Relaxed point defects in SiOS3 (P1)

Each is one defect in a periodic cell, named by the atoms that it adds and removes. Nearby atoms may have rearranged, and its site needn't be the most stable one. Unless it was free, the lattice is the bulk crystal's, which may come from another functional.

N in place of one O atom (NO11S36Si12, charge -1), loosely relaxed in r2SCAN+rVV10:
60
Lattice="6.5723 7.5579 0.3086 6.0167 -4.3205 9.6511 6.1798 -2.1009 -11.4749" pbc="T T T"
O 7.223 -1.378 -10.74
S 7.258 -3.071 -7.9
S 14.058 2.471 -7.305
S 9.733 1.602 -7.208
S 7.796 2.093 -6.784
S 7.373 -2.064 -6.122
S 9.321 -1.555 -5.753
S 10.734 1.341 -5.425
S 4.497 0.961 -4.898
S 11.704 3.057 -4.895
S 9.593 5.603 -4.918
S 10.203 -2.944 -4.54
S 10.463 4.189 -3.717
S 13.467 -3.112 -2.805
S 15.126 0.656 -2.762
O 11.162 -5.229 -2.558
S 7.217 -3.463 -2.359
S 8.94 0.354 -2.284
O 11.819 -0.705 -1.89
Si 17.024 0.893 -1.924
S 2.632 -0.09 -1.827
Si 12.326 -4.468 -1.688
O 11.573 1.908 -1.584
S 7.496 3.688 -1.544
O 5.585 -0.985 -1.435
Si 10.851 0.462 -1.357
Si 12.825 -1.826 -1.173
O 5.196 1.58 -1.136
Si 4.514 0.117 -0.906
Si 6.514 -2.188 -0.836
Si 12.78 2.692 -0.805
Si 14.679 0.297 -0.627
N 13.989 -1.137 -0.251
Si 6.41 2.331 -0.336
Si 8.416 0.026 -0.242
O 13.762 1.599 -0.154
S 11.587 -3.272 -0.137
O 7.719 -1.433 -0.027
Si 6.78 4.986 -0.027
S 16.663 0.621 0.145
Si 2.106 -0.381 0.231
O 7.335 1.135 0.266
S 10.286 0.2 0.702
S 12.017 4.008 0.686
O 8.012 5.706 0.773
S 4.002 -0.192 1.147
S 5.706 3.616 1.185
S 13.618 -0.216 2.529
S 9.526 -3.11 2.967
S 7.342 -0.604 3.06
S 7.577 -2.619 3.354
S 9.829 4.077 3.792
S 13.668 0.778 4.336
S 7.443 0.415 4.836
S 9.387 0.918 5.223
S 11.475 -1.631 5.259
S 10.818 3.839 5.581
S 5.234 -2.002 5.754
S 10.239 -0.489 6.436
O 11.897 1.859 8.996

N in place of one O atom (NO11S36Si12, charge +1), loosely relaxed in r2SCAN+rVV10:
60
Lattice="6.5723 7.5579 0.3086 6.0167 -4.3205 9.6511 6.1798 -2.1009 -11.4749" pbc="T T T"
O 7.162 -1.297 -10.624
S 8.893 1.092 -7.714
S 13.747 4.492 -7.472
S 10.836 1.394 -7.218
S 14.033 2.487 -7.139
S 9.497 5.175 -6.128
S 7.22 -2.06 -5.997
S 9.132 -1.442 -5.627
S 10.95 1.327 -5.157
S 4.51 0.874 -4.846
S 11.578 3.185 -4.638
S 10.088 -2.8 -4.433
S 5.547 2.575 -4.397
S 9.937 4.352 -4.285
S 13.422 -3.032 -2.69
S 15.047 0.528 -2.617
O 11.05 -5.21 -2.422
S 7.145 -3.385 -2.248
S 8.926 0.355 -2.196
O 11.896 -0.492 -1.808
Si 16.991 0.868 -1.828
S 2.607 0.057 -1.71
Si 12.249 -4.445 -1.609
O 11.462 2.057 -1.492
S 7.567 3.747 -1.452
O 5.547 -0.91 -1.287
Si 10.795 0.594 -1.267
Si 12.631 -1.796 -1.179
O 5.221 1.662 -1.057
Si 4.498 0.228 -0.788
Si 6.47 -2.113 -0.694
Si 12.669 2.819 -0.7
Si 14.632 0.453 -0.527
Si 6.451 2.388 -0.268
S 11.418 -3.173 -0.119
N 13.813 -1.052 -0.053
Si 8.408 0.053 -0.135
O 13.615 1.634 -0.087
O 7.713 -1.399 0.089
Si 6.837 5.036 0.056
Si 2.1 -0.274 0.345
S 16.572 0.633 0.273
O 7.358 1.188 0.355
S 10.302 0.244 0.784
S 11.977 4.087 0.839
O 8.022 5.805 0.872
S 3.975 -0.033 1.276
S 5.748 3.674 1.252
S 13.648 -1.569 1.52
S 13.764 0.092 2.891
S 9.496 -3.159 3.055
S 7.417 -0.593 3.161
S 7.574 -2.605 3.51
S 9.811 4.143 3.957
S 7.597 0.449 4.914
S 9.577 0.891 5.2
S 10.785 3.967 5.758
S 5.144 -1.819 5.851
S 10.382 -0.54 6.42
O 11.893 1.893 9.103

N in place of one O atom (NO11S36Si12, atomic moments summing to 0.6 μB), loosely relaxed in r2SCAN+rVV10:
60
Lattice="6.5723 7.5579 0.3086 6.0167 -4.3205 9.6511 6.1798 -2.1009 -11.4749" pbc="T T T"
O 7.161 -1.389 -10.711
S 8.738 1.115 -7.71
S 13.729 4.475 -7.51
S 10.778 1.297 -7.301
S 14.06 2.472 -7.209
S 7.155 -2.112 -6.014
S 9.031 -1.406 -5.634
S 9.544 5.417 -5.454
S 10.958 1.265 -5.254
S 11.672 3.076 -4.608
S 10.04 -2.722 -4.433
S 10.147 4.166 -3.826
S 13.421 -3.086 -2.716
S 15.044 0.542 -2.647
O 11.048 -5.228 -2.456
S 7.202 -3.473 -2.23
S 8.953 0.316 -2.217
Si 16.986 0.851 -1.854
O 11.883 -0.607 -1.779
S 2.611 -0.049 -1.801
Si 12.259 -4.49 -1.632
O 11.517 1.961 -1.467
S 7.51 3.697 -1.542
O 5.553 -1 -1.348
Si 10.82 0.509 -1.254
Si 12.697 -1.868 -1.131
O 5.206 1.578 -1.144
Si 4.495 0.138 -0.868
Si 6.486 -2.18 -0.719
Si 12.722 2.73 -0.677
Si 14.663 0.371 -0.538
Si 6.411 2.339 -0.345
Si 8.404 0.027 -0.165
S 11.511 -3.272 -0.068
N 13.9 -1.128 -0.105
O 13.67 1.566 -0.044
Si 6.79 4.984 -0.023
O 7.698 -1.42 0.071
S 16.618 0.582 0.242
Si 2.088 -0.364 0.257
O 7.334 1.16 0.292
S 10.275 0.196 0.794
S 11.999 4.028 0.829
O 8.007 5.716 0.786
S 3.962 -0.114 1.194
S 5.684 3.626 1.164
S 13.857 -1.415 1.591
S 9.281 -3.032 2.894
S 7.322 -0.385 3.182
S 7.423 -2.41 3.49
S 9.864 4.201 3.934
S 13.637 1.189 4.092
S 10.416 -3.377 4.566
S 7.641 0.629 4.931
S 11.54 -1.721 4.976
S 9.649 0.982 5.126
S 10.82 4.051 5.75
S 5.125 -1.713 5.859
S 10.491 -0.503 6.245
O 11.878 1.872 9.042
